Relaxed surfaces of TiNiPd2 (P4/mmm)

Miller indices refer to the conventional cell with roughly a = 3.8 Å, c = 3.9 Å. A slab's termination, or an adsorbate's site, needn't be the most stable one. Unless it was free, the lattice is the bulk crystal's, which may come from another functional.

A (111) slab (7 Ni, 14 Pd and 7 Ti atoms), relaxed in r2SCAN:
28
Lattice="5.3528 0 0 2.6255 4.6647 0 0 0 27.851" pbc="T T F"
Pd 2.688 0.012 7.304
Pd 1.329 2.336 7.304
Ni 3.959 2.315 7.447
Ti 7.925 4.633 7.51
Ti 2.69 1.573 9.344
Ni 6.661 3.895 9.515
Pd 5.361 1.566 9.586
Pd 3.994 3.904 9.586
Pd 3.919 0.729 11.719
Pd 2.557 3.057 11.719
Ni 1.241 0.725 11.776
Ti 5.229 3.057 11.77
Ni 3.887 2.273 13.925
Pd 6.564 2.273 13.925
Pd 5.2 4.605 13.925
Ti 7.876 4.605 13.925
Ti 2.545 1.488 16.081
Pd 5.218 1.488 16.132
Pd 3.856 3.817 16.132
Ni 6.534 3.82 16.075
Pd 3.78 0.642 18.265
Ni 1.114 0.651 18.336
Pd 2.413 2.98 18.265
Ti 5.084 2.973 18.507
Ti 7.828 4.577 20.341
Ni 3.816 2.231 20.404
Pd 6.446 2.209 20.547
Pd 5.087 4.533 20.547

A (212) slab (18 Ni, 36 Pd and 18 Ti atoms), relaxed in r2SCAN:
72
Lattice="5.3528 0 0 -0.1018 16.1932 0 0 0 26.0649" pbc="T T F"
Pd 4.012 1.379 7.428
Ni 1.445 1.276 7.593
Pd 2.625 7.18 7.976
Pd -0.081 15.285 7.977
Ti 0.126 7.11 8.192
Ti 2.664 15.441 8.167
Pd 4.004 4.92 8.559
Pd 1.301 13.068 8.586
Ni 1.375 5.014 8.673
Ni 4.048 13.105 8.71
Ti 2.741 2.677 9.237
Pd 2.644 10.798 9.228
Pd 0.075 2.748 9.272
Ti 0.054 10.901 9.325
Ni 1.339 8.584 9.786
Pd 4.061 8.601 9.763
Ni 4.058 0.499 9.889
Pd 1.352 0.458 9.997
Ti 2.696 6.283 10.342
Ti -0.032 14.349 10.379
Pd -0.01 6.315 10.525
Pd 2.652 14.417 10.56
Ni 1.344 12.157 11.123
Pd 1.419 4.089 11.172
Ni 4.09 4.071 11.168
Pd 4.021 12.161 11.15
Pd 0.043 9.911 11.734
Ti 2.713 9.941 11.7
Pd 2.78 1.849 11.808
Ti 0.082 1.914 11.794
Pd 1.432 7.676 12.356
Ni 4.096 7.696 12.389
Pd 4.066 15.802 12.408
Ni 1.391 15.802 12.461
Ti 0.102 5.443 13.032
Pd 2.778 5.443 13.032
Pd 0.051 13.54 13.032
Ti 2.727 13.54 13.032
Ni 4.063 11.279 13.604
Ni 1.46 3.191 13.675
Pd 4.125 3.211 13.709
Pd 1.389 11.278 13.657
Pd 0.161 0.976 14.331
Ti 0.122 8.973 14.271
Pd 2.777 9.038 14.257
Ti 2.843 0.946 14.365
Ni 1.467 6.816 14.897
Pd 4.137 6.798 14.893
Pd 1.434 14.919 14.915
Ni 4.111 14.923 14.942
Pd 0.213 4.572 15.54
Pd 2.802 12.664 15.505
Ti 2.86 4.604 15.723
Ti 0.133 12.731 15.686
Pd 4.205 10.429 16.068
Ni 1.498 10.388 16.176
Pd 1.495 2.286 16.302
Ni 4.217 2.303 16.279
Ti 0.048 16.179 16.74
Pd 2.912 0.089 16.837
Pd 0.129 8.139 16.793
Ti 2.815 8.21 16.828
Ni 4.182 5.873 17.391
Ni 1.406 13.975 17.355
Pd 1.553 5.967 17.506
Pd 4.154 14.013 17.479
Ti 0.078 3.777 17.873
Ti 2.79 11.639 17.898
Pd 2.931 3.707 18.089
Pd 0.182 11.796 18.088
Ni 4.111 9.611 18.472
Pd 1.545 9.508 18.637
